Computed properties of Ta2NiAl3 (R-3m)

Ta2NiAl3 was derived from Ta2CoAl3 (R-3m; itself a constructed crystal) by replacing Co by Ni.

Method
The geometry is from r2SCAN (our DFT code, 500 eV cutoff) under symmetry constraints. Values from PBEsol (our DFT code) follow a separate relaxation.

Computing times, on virtual CPUs of a shared AMD EPYC server
Method | k-points | One run
r2SCAN (our DFT code) | 9×9×9 | 44 s on 1 CPU
PBEsol (our DFT code) | 9×9×9 | 32 s on 1 CPU
mBEEF (VASP) | 9×9×9 | not given
r2SCAN+SOC (our DFT code) | 9×9×9 | 1.9 min on 4 CPUs
HSE06 (VASP) | 8×8×8 | not given
PBEsol+DMFT (w2dynamics) | 10×10×10 | not given
One run is the wall time to compute the 6-atom cell from scratch, at fixed geometry with those k-points, plus any analysis of its bands, orbitals and charges, which differs between methods. HSE06 (VASP) takes its exact exchange from every second k-point along each axis. DMFT's k-points and times are for primitive cells, which can have fewer atoms, and one run covers its bands and all the iterations of its loop.

The properties listed below are for a state with no moment on Ni. The plasma energy is the unscreened one, from the bands' slopes on the Fermi surface, which was sampled on a fine grid of its own, and not on the k-mesh. It is not the plasmon's energy, which is shifted by transitions between bands. Among metals that have been measured, Drude fits to optical data mostly come within 10% of such values for simple and noble metals. They are up to about 40% lower for transition metals and their compounds, and lower still for strongly correlated ones. The mean over directions is a root mean square. Spin-orbit coupling can matter with Ta: in tests on metals with 5d elements, it lowered the plasma energy by 5% typically and 17% at most. The resistivity is only the part that phonons cause in a perfect, ordered crystal, by the Boltzmann equation with harmonic phonons and no thermal expansion. In tests, half of 74 compounds measured 1.1 to 2 times r2SCAN's value, or 1.2 to 2.1 times PBEsol's, in part from their defects. A quarter measured more, carbides often several times as much, and a few about a third less than was computed. Spin-orbit coupling is left out, and can matter with Ta: in tests with Ta, W, Re, Ir and Pt, leaving it out put the resistivity 4 to 36% low. The mean over directions is the inverse of the mean conductivity, and is near a polycrystal's value.

Properties
Property | Method and value
Formation energy (eV/atom) | r2SCAN gives −0.522, PBEsol gives −0.461
Volume per atom (Å³) | r2SCAN gives 14.61, PBEsol gives 14.48
Resistivity from phonons at 300 K (mean over directions), in μΩ cm | r2SCAN gives 21.4, PBEsol gives 23.1
Drude plasma energy (mean over directions), in eV | r2SCAN gives 3.58, PBEsol gives 3.47

It has no band gap in r2SCAN, and the states at the Fermi level are mainly Ta d and Ni d. It has none in HSE06 either. The force field EAM disagrees on the volume per atom, giving 15.97 Å³. Dynamical mean-field theory (PBEsol+DMFT in w2dynamics; U = 8.5 eV and J = 0.93 eV on Ni d) describes the paramagnet at 600 K. Such results depend on U and J. The paramagnet is a Fermi liquid. It has a mass enhancement of 1.1 and no large unscreened d moment.

Stability
At 0 K, r2SCAN finds no imaginary vibration in a supercell of 162 atoms.

Structure
The crystal is trigonal (R-3m). Its primitive cell in POSCAR format:
Ta2NiAl3
1.0
2.5386 1.4656 3.926
-2.5386 1.4656 3.926
0 -2.9313 3.926
Al Ni Ta
3 1 2
Direct
0 0 0.5
0.5 0 0
0 0.5 0
0 0 0
0.3777 0.3777 0.3777
0.6223 0.6223 0.6223